Relaxed structures from a DFT study of Ni on Ru's site at the basal ⟨a⟩ edge dislocation in Ru (P63/mmc)

They can include metastable forms and reference structures, such as a clean host or a free molecule. Learned potentials proposed many of the starting structures, and made any amorphous part.

The defect in the dipole's cell (NiRu743), relaxed in PBEsol with the first 502 atoms held:
744
Lattice="41.8698 0 0 0.0729 25.5336 2.3305 0 0 9.3219" pbc="T T T"
Ru 9.901 5.577 0.554
Ru 4.471 1.298 0.74
Ru 15.733 1.311 0.733
Ru 7.262 1.406 0.698
Ru 10.095 1.443 0.69
Ru 12.938 1.419 0.696
Ru 4.173 5.471 0.749
Ru 16.022 5.474 0.738
Ru 7.103 5.578 0.681
Ru 13.245 5.621 0.669
Ru 35.215 0.752 0.82
Ru 37.989 0.869 0.803
Ru 21.319 1.009 0.784
Ru 40.768 1.008 0.784
Ru 1.676 1.15 0.764
Ru 18.534 1.159 0.763
Ru 29.698 4.915 0.788
Ru 32.416 4.92 0.789
Ru 26.981 4.971 0.786
Ru 35.134 4.976 0.785
Ru 24.264 5.072 0.781
Ru 37.849 5.077 0.781
Ru 21.541 5.201 0.775
Ru 40.57 5.202 0.775
Ru 1.43 5.335 0.768
Ru 18.815 5.339 0.767
Ru 8.628 3.496 1.405
Ru 11.547 3.532 1.365
Ru 0.19 3.17 1.537
Ru 20.036 3.173 1.536
Ru 2.963 3.311 1.514
Ru 17.249 3.324 1.504
Ru 5.788 3.47 1.456
Ru 14.428 3.473 1.461
Ru 31.063 7.032 1.546
Ru 25.691 7.139 1.548
Ru 28.376 7.061 1.546
Ru 33.751 7.065 1.547
Ru 36.436 7.144 1.549
Ru 36.339 11.405 1.531
Ru 38.963 11.541 1.546
Ru 38.817 15.85 1.534
Ru 28.304 2.821 1.577
Ru 31.051 2.791 1.58
Ru 33.801 2.825 1.576
Ru 25.554 2.906 1.566
Ru 36.548 2.911 1.566
Ru 22.799 3.031 1.552
Ru 39.3 3.033 1.553
Ru 23.013 7.254 1.551
Ru 39.115 7.257 1.551
Ru 20.35 7.39 1.56
Ru 41.782 7.389 1.557
Ru 2.553 7.53 1.575
Ru 17.712 7.539 1.58
Ru 5.15 7.698 1.622
Ru 15.136 7.723 1.636
Ru 41.578 11.687 1.561
Ru 2.316 11.837 1.58
Ru 17.971 11.848 1.583
Ru 4.92 11.984 1.602
Ru 15.368 11.998 1.605
Ru 7.533 12.089 1.621
Ru 10.146 12.115 1.636
Ru 12.755 12.094 1.623
Ru 41.43 16 1.55
Ru 2.19 16.139 1.56
Ru 4.835 16.262 1.568
Ru 7.493 16.35 1.574
Ru 15.468 16.273 1.569
Ru 10.153 16.38 1.577
Ru 12.812 16.356 1.575
Ru 7.663 7.888 1.708
Ru 12.62 7.874 1.74
Ru 10.159 7.818 1.769
Ru 11.422 5.6 2.842
Ru 8.68 5.588 2.918
Ru 8.665 1.425 3.028
Ru 11.523 1.447 3.008
Ru 14.332 1.374 3.049
Ru 5.598 5.536 3.048
Ru 36.601 0.806 3.144
Ru 39.378 0.937 3.123
Ru 0.287 1.079 3.105
Ru 19.927 1.083 3.104
Ru 3.072 1.224 3.084
Ru 17.135 1.235 3.081
Ru 5.876 1.366 3.051
Ru 28.34 4.937 3.118
Ru 31.057 4.91 3.119
Ru 33.775 4.941 3.117
Ru 25.622 5.018 3.114
Ru 36.492 5.023 3.114
Ru 22.904 5.135 3.109
Ru 39.209 5.138 3.109
Ru 0.062 5.268 3.103
Ru 20.179 5.269 3.102
Ru 2.804 5.402 3.094
Ru 17.424 5.408 3.087
Ru 14.637 5.551 3.055
Ru 33.728 9.185 3.083
Ru 36.386 9.271 3.089
Ru 39.031 9.393 3.096
Ru 41.662 9.532 3.106
Ru 2.405 9.682 3.123
Ru 17.877 9.694 3.126
Ru 38.906 13.695 3.076
Ru 41.514 13.845 3.095
Ru 2.259 13.991 3.11
Ru 4.883 14.128 3.126
Ru 15.413 14.139 3.127
Ru 7.516 14.218 3.138
Ru 12.781 14.225 3.141
Ru 10.149 14.255 3.145
Ru 38.666 18.003 3.083
Ru 41.309 18.143 3.099
Ru 2.106 18.274 3.105
Ru 4.784 18.389 3.108
Ru 15.529 18.399 3.109
Ru 7.47 18.469 3.11
Ru 10.157 18.503 3.111
Ru 12.845 18.476 3.11
Ru 38.25 22.219 3.148
Ru 41.029 22.362 3.119
Ru 1.918 22.499 3.104
Ru 4.67 22.621 3.091
Ru 15.664 22.633 3.09
Ru 7.418 22.709 3.08
Ru 10.166 22.745 3.076
Ru 12.916 22.717 3.08
Ru 33.83 0.711 3.159
Ru 4.992 9.849 3.151
Ru 15.295 9.866 3.158
Ru 7.577 9.971 3.202
Ru 10.145 9.992 3.228
Ru 12.716 9.982 3.209
Ru 10.095 3.496 3.707
Ru 12.965 3.523 3.729
Ru 4.374 3.387 3.818
Ru 15.847 3.402 3.819
Ru 7.219 3.535 3.766
Ru 6.004 24.78 3.836
Ru 14.339 24.794 3.835
Ru 8.776 24.852 3.818
Ru 11.563 24.857 3.816
Ru 29.679 2.797 3.911
Ru 32.426 2.8 3.909
Ru 26.929 2.857 3.902
Ru 35.174 2.863 3.902
Ru 24.178 2.965 3.89
Ru 37.924 2.969 3.89
Ru 21.42 3.101 3.875
Ru 40.679 3.101 3.876
Ru 1.574 3.241 3.858
Ru 18.645 3.248 3.851
Ru 29.719 7.038 3.877
Ru 32.407 7.041 3.877
Ru 35.094 7.098 3.878
Ru 24.351 7.192 3.88
Ru 37.776 7.198 3.88
Ru 21.679 7.32 3.885
Ru 40.451 7.322 3.884
Ru 1.236 7.458 3.894
Ru 19.028 7.463 3.896
Ru 3.858 7.61 3.922
Ru 16.419 7.627 3.931
Ru 37.652 11.47 3.869
Ru 40.271 11.614 3.884
Ru 1.012 11.762 3.901
Ru 3.618 11.914 3.922
Ru 16.671 11.926 3.925
Ru 6.225 12.043 3.942
Ru 14.065 12.057 3.946
Ru 40.121 15.926 3.873
Ru 0.873 16.07 3.886
Ru 3.511 16.205 3.895
Ru 6.163 16.311 3.901
Ru 14.141 16.321 3.902
Ru 8.823 16.374 3.906
Ru 11.482 16.376 3.906
Ru 39.795 20.197 3.889
Ru 0.649 20.329 3.881
Ru 3.369 20.455 3.876
Ru 16.955 20.466 3.876
Ru 6.086 20.557 3.871
Ru 8.803 20.618 3.868
Ru 11.521 20.618 3.868
Ru 14.239 20.567 3.871
Ru 36.747 24.236 3.919
Ru 39.541 24.381 3.892
Ru 0.451 24.524 3.873
Ru 3.228 24.663 3.855
Ru 17.116 24.674 3.852
Ru 6.408 7.809 3.983
Ru 13.884 7.835 4.021
Ru 8.841 12.116 3.961
Ru 11.449 12.112 3.962
Ru 8.9 7.882 4.086
Ru 11.399 7.853 4.086
Ru 10.269 5.571 5.209
Ru 13.051 5.58 5.301
Ru 21.319 1.009 5.445
Ru 40.768 1.008 5.445
Ru 1.677 1.151 5.426
Ru 18.533 1.158 5.423
Ru 4.471 1.296 5.399
Ru 15.732 1.314 5.398
Ru 7.263 1.408 5.362
Ru 10.099 1.441 5.35
Ru 12.938 1.415 5.354
Ru 29.699 4.918 5.45
Ru 32.417 4.917 5.449
Ru 26.981 4.971 5.446
Ru 35.133 4.976 5.447
Ru 24.264 5.072 5.442
Ru 37.85 5.078 5.442
Ru 21.542 5.2 5.436
Ru 40.57 5.203 5.437
Ru 1.424 5.335 5.429
Ru 18.805 5.34 5.428
Ru 4.2 5.466 5.408
Ru 16.055 5.485 5.403
Ru 6.974 5.611 5.356
Ru 35.058 9.222 5.416
Ru 37.711 9.328 5.423
Ru 40.349 9.462 5.431
Ru 1.101 9.605 5.444
Ru 19.177 9.613 5.447
Ru 37.604 13.618 5.395
Ru 40.21 13.77 5.416
Ru 0.951 13.918 5.433
Ru 3.57 14.062 5.449
Ru 39.986 18.074 5.423
Ru 0.77 18.21 5.434
Ru 3.444 18.335 5.437
Ru 6.126 18.435 5.439
Ru 14.188 18.442 5.44
Ru 8.813 18.493 5.441
Ru 11.502 18.498 5.441
Ru 0.54 22.431 5.442
Ru 3.295 22.563 5.428
Ru 17.041 22.574 5.428
Ru 6.044 22.671 5.416
Ru 8.793 22.734 5.408
Ru 11.54 22.739 5.406
Ru 14.29 22.681 5.415
Ru 35.215 0.753 5.481
Ru 37.99 0.869 5.463
Ru 3.703 9.761 5.466
Ru 16.585 9.782 5.469
Ru 6.28 9.925 5.505
Ru 14.003 9.938 5.516
Ru 16.725 14.076 5.45
Ru 6.198 14.183 5.463
Ru 8.833 14.246 5.474
Ru 14.098 14.19 5.466
Ru 11.465 14.251 5.474
Ru 39.644 22.291 5.46
Ru 8.864 9.995 5.552
Ru 11.425 9.997 5.553
Ru 8.654 3.524 6.037
Ru 5.778 3.46 6.131
Ru 11.563 3.492 6.06
Ru 14.411 3.491 6.104
Ru 10.173 24.868 6.145
Ru 28.303 2.821 6.237
Ru 31.052 2.791 6.241
Ru 33.8 2.825 6.238
Ru 25.555 2.905 6.227
Ru 36.549 2.911 6.227
Ru 22.8 3.03 6.213
Ru 39.301 3.033 6.214
Ru 0.189 3.17 6.199
Ru 20.034 3.174 6.195
Ru 2.968 3.313 6.171
Ru 17.253 3.323 6.17
Ru 31.063 7.032 6.207
Ru 25.691 7.139 6.209
Ru 28.375 7.061 6.207
Ru 33.75 7.065 6.208
Ru 36.436 7.144 6.209
Ru 23.013 7.254 6.212
Ru 39.115 7.258 6.212
Ru 20.35 7.39 6.219
Ru 41.782 7.389 6.219
Ru 2.556 7.528 6.234
Ru 17.717 7.541 6.242
Ru 36.338 11.404 6.192
Ru 38.963 11.541 6.207
Ru 41.578 11.687 6.222
Ru 2.316 11.837 6.241
Ru 17.971 11.849 6.244
Ru 38.818 15.85 6.194
Ru 41.43 15.999 6.211
Ru 2.19 16.139 6.221
Ru 4.835 16.262 6.229
Ru 7.493 16.349 6.235
Ru 15.468 16.273 6.23
Ru 10.152 16.38 6.238
Ru 12.812 16.356 6.235
Ru 38.414 20.13 6.224
Ru 41.158 20.264 6.215
Ru 2.01 20.394 6.209
Ru 4.727 20.509 6.204
Ru 15.597 20.52 6.204
Ru 7.445 20.594 6.2
Ru 10.162 20.626 6.198
Ru 12.879 20.6 6.2
Ru 38.146 24.308 6.234
Ru 40.931 24.453 6.213
Ru 1.84 24.595 6.194
Ru 18.507 24.604 6.193
Ru 4.617 24.726 6.174
Ru 15.727 24.736 6.174
Ru 7.388 24.823 6.159
Ru 12.949 24.831 6.153
Ru 5.148 7.696 6.282
Ru 15.139 7.734 6.302
Ru 4.92 11.984 6.263
Ru 15.369 11.998 6.266
Ru 7.533 12.088 6.28
Ru 10.145 12.115 6.297
Ru 12.755 12.094 6.286
Ru 10.139 7.82 6.431
Ru 7.669 7.877 6.381
Ru 12.633 7.89 6.387
Ru 8.727 5.606 7.514
Ru 11.46 5.591 7.553
Ru 3.073 1.223 7.745
Ru 17.135 1.237 7.741
Ru 5.872 1.363 7.715
Ru 8.673 1.441 7.674
Ru 11.529 1.432 7.689
Ru 14.325 1.382 7.705
Ru 5.578 5.539 7.727
Ru 14.614 5.551 7.693
Ru 33.728 9.184 7.744
Ru 38.906 13.695 7.737
Ru 38.669 18.001 7.742
Ru 7.418 22.709 7.742
Ru 10.167 22.744 7.737
Ru 12.915 22.716 7.74
Ru 33.826 0.711 7.824
Ru 36.601 0.808 7.803
Ru 39.378 0.937 7.785
Ru 0.286 1.079 7.766
Ru 19.926 1.083 7.765
Ru 28.34 4.937 7.779
Ru 31.057 4.91 7.78
Ru 33.775 4.941 7.779
Ru 25.622 5.018 7.775
Ru 36.492 5.023 7.775
Ru 22.904 5.135 7.77
Ru 39.209 5.138 7.77
Ru 0.06 5.268 7.764
Ru 20.178 5.269 7.763
Ru 2.807 5.401 7.752
Ru 17.427 5.41 7.752
Ru 36.386 9.271 7.75
Ru 39.031 9.393 7.757
Ru 41.662 9.532 7.768
Ru 2.405 9.682 7.783
Ru 17.878 9.694 7.788
Ru 4.992 9.846 7.812
Ru 15.296 9.871 7.82
Ru 41.515 13.844 7.756
Ru 2.259 13.991 7.771
Ru 4.883 14.127 7.786
Ru 15.413 14.14 7.789
Ru 7.516 14.219 7.8
Ru 12.781 14.225 7.801
Ru 10.149 14.255 7.806
Ru 41.309 18.143 7.761
Ru 2.105 18.275 7.767
Ru 4.785 18.389 7.769
Ru 15.53 18.399 7.77
Ru 7.469 18.47 7.771
Ru 10.158 18.503 7.772
Ru 12.845 18.476 7.771
Ru 38.255 22.221 7.804
Ru 41.028 22.362 7.781
Ru 1.919 22.499 7.765
Ru 4.671 22.622 7.751
Ru 15.664 22.633 7.752
Ru 7.572 9.978 7.861
Ru 10.147 9.992 7.889
Ru 12.711 9.979 7.872
Ru 7.233 3.523 8.403
Ru 10.09 3.501 8.373
Ru 12.978 3.547 8.415
Ru 21.419 3.101 8.536
Ru 40.678 3.101 8.538
Ru 1.576 3.241 8.517
Ru 18.647 3.249 8.515
Ru 4.365 3.387 8.488
Ru 15.836 3.402 8.469
Ru 29.719 7.039 8.538
Ru 32.407 7.04 8.538
Ru 35.094 7.1 8.539
Ru 24.351 7.193 8.541
Ru 37.776 7.197 8.541
Ru 21.679 7.32 8.545
Ru 40.451 7.322 8.545
Ru 37.652 11.469 8.53
Ru 40.271 11.614 8.545
Ru 40.12 15.926 8.534
Ru 0.873 16.071 8.547
Ru 39.789 20.197 8.549
Ru 0.649 20.33 8.542
Ru 3.37 20.455 8.537
Ru 16.956 20.466 8.537
Ru 6.086 20.557 8.532
Ru 8.803 20.615 8.529
Ru 11.521 20.622 8.529
Ru 14.238 20.566 8.532
Ru 0.45 24.524 8.534
Ru 3.229 24.663 8.515
Ru 17.116 24.675 8.513
Ru 6.003 24.781 8.498
Ru 8.778 24.85 8.479
Ru 14.338 24.793 8.495
Ru 11.565 24.858 8.479
Ru 29.678 2.797 8.571
Ru 32.425 2.8 8.572
Ru 26.929 2.857 8.563
Ru 35.175 2.863 8.563
Ru 24.178 2.964 8.551
Ru 37.923 2.969 8.551
Ru 1.237 7.458 8.554
Ru 19.03 7.463 8.559
Ru 3.858 7.607 8.583
Ru 16.42 7.631 8.595
Ru 1.012 11.762 8.562
Ru 3.618 11.912 8.583
Ru 16.671 11.928 8.587
Ru 6.224 12.047 8.604
Ru 8.841 12.112 8.62
Ru 11.449 12.118 8.625
Ru 14.064 12.053 8.607
Ru 3.511 16.204 8.556
Ru 6.163 16.312 8.562
Ru 14.141 16.32 8.564
Ru 8.823 16.373 8.567
Ru 11.483 16.377 8.567
Ru 36.747 24.234 8.578
Ru 39.541 24.382 8.554
Ru 6.411 7.811 8.66
Ru 13.888 7.837 8.66
Ru 8.905 7.877 8.739
Ru 11.405 7.865 8.753
Ru 35.058 9.221 10.077
Ru 37.71 9.328 10.084
Ru 40.349 9.461 10.092
Ru 1.102 9.605 10.105
Ru 19.177 9.613 10.107
Ru 3.701 9.763 10.126
Ru 16.581 9.779 10.133
Ru 37.604 13.62 10.057
Ru 40.21 13.77 10.077
Ru 0.951 13.918 10.094
Ru 3.57 14.063 10.11
Ru 16.725 14.075 10.112
Ru 6.198 14.181 10.124
Ru 8.833 14.248 10.134
Ru 11.465 14.249 10.136
Ru 14.098 14.192 10.126
Ru 39.985 18.074 10.086
Ru 0.77 18.21 10.094
Ru 3.444 18.335 10.098
Ru 6.126 18.434 10.101
Ru 14.188 18.444 10.101
Ru 8.813 18.495 10.102
Ru 11.502 18.497 10.102
Ru 39.642 22.291 10.123
Ru 0.54 22.431 10.102
Ru 3.295 22.563 10.089
Ru 17.041 22.575 10.089
Ru 6.044 22.671 10.077
Ru 8.793 22.735 10.068
Ru 11.541 22.739 10.069
Ru 14.289 22.68 10.076
Ru 6.283 9.923 10.167
Ru 14.004 9.938 10.177
Ru 8.863 10.001 10.21
Ru 11.424 9.991 10.218
Ru 4.617 24.724 10.837
Ru 15.725 24.739 10.833
Ru 7.392 24.823 10.816
Ru 12.953 24.833 10.817
Ru 10.167 24.869 10.807
Ru 38.411 20.131 10.888
Ru 41.159 20.264 10.876
Ru 2.01 20.394 10.87
Ru 4.728 20.509 10.865
Ru 15.597 20.52 10.865
Ru 7.445 20.593 10.861
Ru 10.162 20.626 10.859
Ru 12.88 20.6 10.861
Ru 38.145 24.309 10.896
Ru 40.932 24.453 10.874
Ru 1.84 24.595 10.855
Ru 18.506 24.604 10.854
Ru 26.882 0.742 0.822
Ru 29.655 0.676 0.839
Ru 32.441 0.685 0.838
Ru 24.105 0.86 0.803
Ru 31.056 15.548 1.426
Ru 28.487 15.557 1.434
Ru 28.438 11.309 1.515
Ru 31.07 11.282 1.511
Ru 33.704 11.316 1.517
Ru 25.807 11.396 1.529
Ru 23.185 11.536 1.546
Ru 33.636 15.56 1.455
Ru 25.933 15.653 1.5
Ru 36.222 15.69 1.504
Ru 23.348 15.845 1.533
Ru 20.575 11.69 1.563
Ru 20.742 16.005 1.55
Ru 18.113 16.15 1.562
Ru 28.56 17.657 2.9
Ru 31.061 17.708 2.879
Ru 33.537 17.66 2.939
Ru 28.464 13.442 3.027
Ru 31.071 13.424 3.019
Ru 33.685 13.449 3.037
Ru 26.072 17.796 3.025
Ru 36.064 17.839 3.036
Ru 25.494 0.798 3.143
Ru 22.714 0.933 3.125
Ru 28.408 9.18 3.081
Ru 31.068 9.156 3.079
Ru 25.753 9.262 3.088
Ru 23.109 9.388 3.096
Ru 20.483 9.534 3.108
Ru 25.848 13.531 3.053
Ru 36.298 13.551 3.054
Ru 23.248 13.69 3.074
Ru 20.645 13.848 3.095
Ru 18.035 14.002 3.112
Ru 23.503 17.995 3.079
Ru 20.874 18.148 3.102
Ru 18.21 18.285 3.107
Ru 23.975 22.209 3.15
Ru 21.19 22.363 3.125
Ru 18.421 22.508 3.106
Ru 28.272 0.703 3.164
Ru 31.047 0.667 3.172
Ru 26.812 22.03 3.209
Ru 35.445 22.076 3.185
Ru 29.67 22.044 3.256
Ru 32.567 22.007 3.273
Ru 29.755 11.286 3.842
Ru 32.386 11.291 3.843
Ru 29.786 15.549 3.759
Ru 32.349 15.542 3.765
Ru 27.212 15.597 3.797
Ru 34.934 15.613 3.813
Ru 27.032 7.096 3.877
Ru 27.122 11.353 3.851
Ru 35.022 11.352 3.854
Ru 24.494 11.46 3.869
Ru 21.879 11.613 3.885
Ru 19.272 11.769 3.904
Ru 24.632 15.753 3.854
Ru 37.515 15.773 3.851
Ru 22.043 15.925 3.875
Ru 19.427 16.079 3.888
Ru 16.792 16.215 3.896
Ru 25.165 20.048 3.919
Ru 37.021 20.065 3.909
Ru 22.421 20.197 3.893
Ru 19.681 20.338 3.883
Ru 25.493 24.218 3.921
Ru 22.69 24.377 3.895
Ru 19.902 24.528 3.872
Ru 34.245 19.927 3.959
Ru 28.19 19.955 4.022
Ru 28.283 24.113 3.965
Ru 31.125 24.095 3.966
Ru 33.955 24.125 3.953
Ru 30.969 19.962 4.106
Ru 32.298 17.65 5.23
Ru 29.791 17.695 5.223
Ru 27.327 17.691 5.295
Ru 34.797 17.732 5.333
Ru 27.08 9.217 5.415
Ru 29.738 9.162 5.411
Ru 32.398 9.162 5.412
Ru 24.429 9.323 5.423
Ru 21.794 9.46 5.432
Ru 29.767 13.428 5.352
Ru 32.376 13.421 5.356
Ru 27.154 13.482 5.372
Ru 34.994 13.493 5.376
Ru 24.549 13.611 5.395
Ru 21.948 13.768 5.416
Ru 19.341 13.925 5.435
Ru 24.813 17.907 5.386
Ru 37.357 17.923 5.396
Ru 22.199 18.074 5.424
Ru 19.545 18.219 5.434
Ru 16.871 18.346 5.439
Ru 19.803 22.437 5.444
Ru 26.882 0.741 5.483
Ru 29.657 0.677 5.501
Ru 32.442 0.683 5.499
Ru 24.106 0.861 5.466
Ru 34.011 22.004 5.547
Ru 25.387 22.128 5.502
Ru 36.848 22.146 5.498
Ru 22.581 22.288 5.469
Ru 28.263 22.007 5.59
Ru 31.14 22.04 5.606
Ru 31.065 15.543 6.086
Ru 28.499 15.555 6.109
Ru 33.636 15.565 6.116
Ru 28.439 11.313 6.176
Ru 31.07 11.282 6.171
Ru 33.705 11.318 6.178
Ru 25.807 11.399 6.191
Ru 23.185 11.536 6.207
Ru 20.575 11.691 6.224
Ru 25.924 15.668 6.163
Ru 36.224 15.688 6.166
Ru 23.346 15.842 6.195
Ru 20.739 16.004 6.212
Ru 18.113 16.15 6.223
Ru 23.81 20.127 6.234
Ru 21.046 20.268 6.218
Ru 18.319 20.404 6.21
Ru 24.09 24.297 6.239
Ru 21.295 24.454 6.214
Ru 26.593 19.974 6.269
Ru 35.627 19.997 6.267
Ru 29.702 24.084 6.31
Ru 32.558 24.11 6.289
Ru 26.894 24.158 6.272
Ru 35.346 24.17 6.266
Ru 32.583 19.95 6.381
Ru 29.851 19.937 6.465
Ru 33.547 17.65 7.614
Ru 28.595 17.682 7.564
Ru 31.051 17.71 7.55
Ru 28.408 9.18 7.743
Ru 31.067 9.158 7.74
Ru 25.752 9.263 7.749
Ru 28.461 13.442 7.694
Ru 31.07 13.423 7.682
Ru 33.685 13.446 7.696
Ru 25.854 13.542 7.713
Ru 36.298 13.552 7.716
Ru 23.25 13.689 7.737
Ru 26.09 17.802 7.698
Ru 36.064 17.837 7.699
Ru 23.514 17.998 7.749
Ru 28.268 0.701 7.823
Ru 31.052 0.667 7.831
Ru 25.496 0.796 7.807
Ru 22.715 0.932 7.786
Ru 23.109 9.389 7.758
Ru 20.483 9.535 7.768
Ru 20.646 13.849 7.757
Ru 18.035 14.002 7.773
Ru 20.876 18.148 7.761
Ru 18.21 18.285 7.768
Ru 23.98 22.206 7.82
Ru 21.188 22.364 7.784
Ru 18.422 22.507 7.767
Ru 32.599 22.037 7.908
Ru 26.811 22.051 7.86
Ru 35.435 22.065 7.858
Ru 29.667 21.988 7.953
Ru 32.35 15.532 8.429
Ru 29.786 15.553 8.417
Ru 27.032 7.092 8.539
Ru 27.123 11.344 8.512
Ru 29.754 11.296 8.501
Ru 32.386 11.289 8.505
Ru 35.022 11.354 8.515
Ru 24.495 11.468 8.528
Ru 21.88 11.612 8.546
Ru 27.219 15.598 8.476
Ru 34.931 15.616 8.474
Ru 24.643 15.758 8.511
Ru 37.517 15.771 8.514
Ru 22.047 15.926 8.535
Ru 19.429 16.079 8.549
Ru 19.683 20.337 8.544
Ru 19.902 24.529 8.534
Ru 19.273 11.769 8.564
Ru 16.793 16.216 8.557
Ru 25.213 20.05 8.585
Ru 34.123 19.96 8.632
Ru 37.048 20.061 8.568
Ru 22.41 20.198 8.553
Ru 28.286 24.116 8.622
Ru 31.124 24.085 8.627
Ru 33.958 24.13 8.618
Ru 25.494 24.216 8.588
Ru 22.69 24.375 8.556
Ru 27.968 19.886 8.676
Ru 31.329 19.956 8.752
Ru 29.759 17.678 9.891
Ru 32.27 17.652 9.894
Ru 29.765 13.419 10.017
Ru 32.374 13.425 10.019
Ru 27.153 13.483 10.032
Ru 34.994 13.489 10.036
Ni 27.302 17.678 9.968
Ru 34.792 17.733 9.984
Ru 24.834 17.898 10.048
Ru 27.079 9.223 10.075
Ru 29.737 9.159 10.072
Ru 32.397 9.164 10.072
Ru 24.429 9.32 10.083
Ru 21.793 9.46 10.093
Ru 24.548 13.608 10.057
Ru 21.949 13.77 10.077
Ru 19.341 13.927 10.095
Ru 37.355 17.925 10.056
Ru 22.213 18.076 10.081
Ru 19.544 18.219 10.096
Ru 16.872 18.346 10.1
Ru 22.58 22.286 10.127
Ru 19.805 22.437 10.106
Ru 28.254 21.985 10.226
Ru 33.994 22.015 10.232
Ru 25.408 22.117 10.181
Ru 36.855 22.146 10.151
Ru 31.143 22.027 10.263
Ru 26.667 19.948 10.948
Ru 35.637 19.997 10.912
Ru 23.807 20.12 10.891
Ru 21.051 20.266 10.878
Ru 18.319 20.404 10.871
Ru 29.698 24.1 10.95
Ru 26.902 24.15 10.936
Ru 35.349 24.172 10.925
Ru 24.093 24.294 10.898
Ru 21.296 24.454 10.875
Ru 32.548 24.094 10.963
Ru 29.768 19.942 11.083
Ru 32.56 19.929 11.095
